Crystal record: Li2CuS2 (P-4m2)

The formula and the starting structure were drawn at random, so another structure may well be more stable.

How was it computed?
Structure relaxed by PBE in the program VASP. Relaxed separately: the machine-learned potential PET-OMAD-S and LDA (GPAW).

Computing times, on virtual CPUs of a shared server
Method | k-points | One run
PBE (VASP) | 9×9×6 | not given
LDA (GPAW) | 9×9×6 | 51 s on 2 CPUs
r2SCAN (GPAW) | 9×9×6 | 3.1 min on 2 CPUs
PET-OMAD-S | n/a | under 1 s on 1 CPU
One run is the wall time to compute the 5-atom cell from scratch, at fixed geometry with those k-points, plus any analysis of its bands, orbitals and charges, which differs between methods.

The density of states is a broadened average over interpolated bands, and can be 20% or more from the value at the Fermi level itself. The formation energy's elemental references include the S8 molecule.

Where are the atoms?
The crystal is tetragonal (P-4m2). Its primitive cell in POSCAR format:
Li2CuS2
1.0
-3.8103 0 0
0 -3.8103 0
0 0 5.8988
Li S Cu
2 2 1
Direct
0 0 0
0 0 0.5
0.5 0 0.7316
0 0.5 0.2684
0.5 0.5 0.5

What is known of its stability?
At 0 K, PBE finds no imaginary vibration at the zone centre.

What does the calculation predict?
Property | Method and value
Formation energy (eV/atom) | PBE gives −0.814, PET-OMAD-S gives −0.825, LDA gives −0.895
Volume per atom (Å³) | PBE gives 17.13, PET-OMAD-S gives 16.49, LDA gives 15.89
Bulk modulus (GPa) | PBE gives 39, PET-OMAD-S gives 40
Density of states at E_F (states/eV per atom) | PBE gives 0.59, LDA gives 0.50
Shear modulus (GPa) | PBE gives 16, PET-OMAD-S gives 14
Highest phonon at Γ (cm⁻¹) | PBE gives 444, PET-OMAD-S gives 465

It has no band gap in PBE, and the states at the Fermi level are mainly Cu d and S p.